Relaxed structures from a DFT study of the reaction NH3(g) → NH2* + H* (dissociative adsorption; NH2 goes to the Al adatom and H to the N rest atom) at an adatom and the nearest rest atom (bare Al and bare N) on clean AlN(000-1)-2×2 with Al adatoms

They can include metastable forms and reference structures, such as a clean host or a free molecule. Learned potentials proposed many of the starting structures, and made any amorphous part.

A slab (Al51H21N52), relaxed in r2SCAN+rVV10 with the first 45 atoms held:
124
Lattice="10.7519 0 0 -5.3759 9.3114 0 0 0 27.5" pbc="T T F"
H 0.842 0.057 6
H 2.317 0.795 6
H 7.594 2.252 6
H 6.218 3.161 6
H 7.692 3.899 6
H 2.218 5.356 6
H 0.842 6.265 6
H 2.317 7.003 6
H -3.158 8.459 6
N 1.792 0 6.337
N 7.168 3.104 6.337
N 1.792 6.208 6.337
H 7.168 0 6.707
H -0.896 1.552 6.707
H 4.48 1.552 6.707
H 1.792 3.104 6.707
H -0.896 4.656 6.707
H 4.48 4.656 6.707
H -3.584 6.208 6.707
H -0.896 7.76 6.707
H 4.48 7.76 6.707
Al 1.792 0 8.287
Al 7.168 0 8.287
Al -0.896 1.552 8.287
Al 4.48 1.552 8.287
Al 1.792 3.104 8.287
Al 7.168 3.104 8.287
Al -0.896 4.656 8.287
Al 4.48 4.656 8.287
Al -3.584 6.208 8.287
Al 1.792 6.208 8.287
Al -0.896 7.76 8.287
Al 4.48 7.76 8.287
N 3.584 0 8.875
N 8.96 0 8.875
N 0.896 1.552 8.875
N 6.272 1.552 8.875
N -1.792 3.104 8.875
N 3.584 3.104 8.875
N 0.896 4.656 8.875
N 6.272 4.656 8.875
N -1.792 6.208 8.875
N 3.584 6.208 8.875
N -4.48 7.76 8.875
N 0.896 7.76 8.875
Al 8.959 0.001 10.756
Al 0.897 1.55 10.751
Al 6.275 1.554 10.766
Al 3.583 3.105 10.757
Al 8.957 3.102 10.766
Al 0.898 4.657 10.766
Al 6.273 4.654 10.751
Al -1.793 6.208 10.756
Al 3.581 6.206 10.766
Al -4.477 7.761 10.766
Al 0.897 7.758 10.751
Al -1.794 9.31 10.765
N 1.786 0.01 11.386
N 4.481 1.55 11.353
N -0.884 1.553 11.382
N 1.785 3.093 11.38
N 7.162 3.114 11.386
N -0.896 4.654 11.353
N 4.494 4.657 11.38
N 1.786 6.218 11.384
N 7.161 6.197 11.382
N -0.884 7.76 11.382
N 4.481 7.759 11.353
N 1.785 9.301 11.382
Al 4.478 1.554 13.223
Al -0.893 4.655 13.224
Al 4.478 7.757 13.223
Al 1.783 0.014 13.272
Al -0.879 1.551 13.268
Al 1.784 3.091 13.267
Al 7.16 3.118 13.272
Al 4.495 4.656 13.267
Al 1.785 6.22 13.27
Al 7.16 6.192 13.269
Al -0.879 7.76 13.268
Al 1.783 9.297 13.269
N 8.958 0.003 13.819
N 6.275 1.552 13.82
N 3.583 3.106 13.813
N 8.959 3.1 13.82
N 0.899 4.655 13.814
N -1.793 6.21 13.819
N 3.583 6.205 13.814
N -4.477 7.759 13.82
N -1.794 9.309 13.82
N 0.895 1.55 14.018
N 6.273 4.656 14.018
N 0.895 7.761 14.018
Al 3.643 0.104 15.674
Al 6.153 1.553 15.674
Al 3.63 3.024 15.674
Al -1.731 3.206 15.674
Al 0.804 4.655 15.674
Al -1.731 6.106 15.673
Al 3.63 6.287 15.674
Al 6.152 7.757 15.674
Al 3.642 9.207 15.673
Al 0.906 1.569 16.001
Al 6.252 4.656 16.001
Al 0.906 7.742 16.001
N 4.474 1.563 16.258
N -0.884 4.656 16.258
N 4.473 7.749 16.257
N 7.227 0.105 16.429
N 9.735 1.551 16.429
N 7.229 3 16.428
N 1.854 3.211 16.43
N 4.355 4.656 16.431
N 1.854 6.099 16.431
N -3.523 6.311 16.428
N -1.016 7.76 16.428
N -3.524 9.206 16.428
Al 8.064 1.552 17.228
Al -2.688 7.759 17.228
Al 2.688 4.655 17.292
N 2.673 4.645 19.262
H 3.138 3.813 19.616
H 1.716 4.648 19.605
H 3.15 5.463 19.631
